Relaxed point defects in ScZn (Pm-3m)

Each is one defect in a periodic cell, named by the atoms that it adds and removes. Nearby atoms may have rearranged, and its site needn't be the most stable one. Unless it was free, the lattice is the bulk crystal's, which may come from another functional.

One Sc vacancy (Sc26Zn27), relaxed in r2SCAN:
53
Lattice="10 0 0 0 10 0 0 0 10" pbc="T T T"
Zn 0.034 0.034 0.034
Sc 3.304 0.033 0.033
Sc 6.762 0.033 0.033
Sc 0.033 3.304 0.033
Sc 3.366 3.366 0.033
Sc 6.701 3.366 0.033
Sc 3.366 6.701 0.033
Sc 6.701 6.701 0.033
Sc 0.033 6.762 0.033
Zn 1.665 1.665 1.665
Zn 5.033 1.679 1.679
Zn 8.403 1.664 1.664
Zn 1.679 5.033 1.679
Zn 5.033 5.033 1.663
Zn 8.387 5.033 1.679
Zn 1.664 8.403 1.664
Zn 5.033 8.387 1.679
Zn 8.403 8.403 1.663
Sc 0.033 0.033 3.304
Sc 3.366 0.033 3.366
Sc 6.701 0.033 3.366
Sc 0.033 3.366 3.366
Sc 3.358 3.358 3.358
Sc 6.709 3.357 3.357
Sc 0.033 6.701 3.366
Sc 3.357 6.709 3.357
Sc 6.71 6.71 3.356
Zn 1.679 1.679 5.033
Zn 5.033 1.663 5.033
Zn 8.387 1.679 5.033
Zn 1.663 5.033 5.033
Zn 8.404 5.033 5.033
Zn 1.679 8.387 5.033
Zn 5.033 8.404 5.033
Zn 8.387 8.387 5.033
Sc 3.366 0.033 6.701
Sc 6.701 0.033 6.701
Sc 0.033 3.366 6.701
Sc 3.357 3.357 6.709
Sc 6.71 3.356 6.71
Sc 0.033 6.701 6.701
Sc 3.356 6.71 6.71
Sc 6.709 6.709 6.709
Sc 0.033 0.033 6.762
Zn 1.664 1.664 8.403
Zn 5.033 1.679 8.387
Zn 8.403 1.663 8.403
Zn 1.679 5.033 8.387
Zn 5.033 5.033 8.404
Zn 8.387 5.033 8.387
Zn 1.663 8.403 8.403
Zn 5.033 8.387 8.387
Zn 8.403 8.403 8.403
